Orthorhombic Rb4ZrTiSb4 from first principles

Rb4ZrTiSb4 was built from Rb2TiSb2 (Ibam; itself a constructed crystal) by replacing 50% of the Ti by Zr in an ordered pattern.

How was it computed?
Structure relaxed by HSE06 in our DFT code. Also run on that structure: LAK (VASP). Relaxed separately: r2SCAN (our DFT code) and the machine-learned potential PET-OMat-S.

Computing times, on virtual CPUs of a shared AMD EPYC server
Method | k-points | One run
HSE06 (our DFT code) | 5×5×5 | 2.4 min on 8 CPUs
HSE06 (VASP) | 2×2×2 | not given
r2SCAN (our DFT code) | 5×5×5 | 2.7 min on 1 CPU
LAK (VASP) | 5×5×5 | not given
mTASK (VASP) | 5×5×5 | not given
r2SCAN50 (VASP) | 3×3×3 | not given
PET-OMat-S | n/a | under 1 s on 1 CPU
One run is the wall time to compute the 10-atom cell from scratch, at fixed geometry with those k-points, plus any analysis of its bands, orbitals and charges, which differs between methods. Semilocal runs correct the energies, forces and stresses of HSE06 (VASP) for a coarse k-mesh, and a single run's time leaves them out.

Spin-orbit coupling is left out of the properties listed below, though the crystal holds Sb.

What does the calculation predict?
Property | Method and value
Band gap (eV) | HSE06 gives 0.74, r2SCAN gives 0.48, LAK gives 0.44
Formation energy (eV/atom) | HSE06 gives −0.558, r2SCAN gives −0.635, PET-OMat-S gives −0.461
Volume per atom (Å³) | HSE06 gives 42.56, r2SCAN gives 42.51, PET-OMat-S gives 43.20
Bulk modulus (GPa) | PET-OMat-S gives 16
Harmonic-mean hole mass (m_e) | r2SCAN gives 0.35
Shear modulus (GPa) | PET-OMat-S gives 6

In HSE06 the gap is direct; the valence edge is mainly Sb p; the conduction edge is mainly Ti d and Zr d. r2SCAN50 typically makes a semiconductor's gap 2.2 eV too wide. The hybrid r2SCAN50 in the program VASP disagrees on the band gap, giving 2.72 eV. mTASK in the program VASP disagrees on the band gap, giving 1.02 eV.

What is known of its stability?
At 0 K, PBEsol in our DFT code finds no imaginary vibration at the zone centre. Its HSE06 energy of mixing from Rb2TiSb2 and Rb2ZrSb2 in the Ibam structure is +3 meV/atom.

Where are the atoms?
Orthorhombic, I222 (No. 23), with a = 7.145 Å, b = 7.953 Å, c = 14.978 Å
Zr 2b (1/2, 0, 0)
Ti 2a (0, 0, 0)
Rb 8k (0.249, 0.158, 0.3503)
Sb 8k (0.238, 0.183, 0.1000)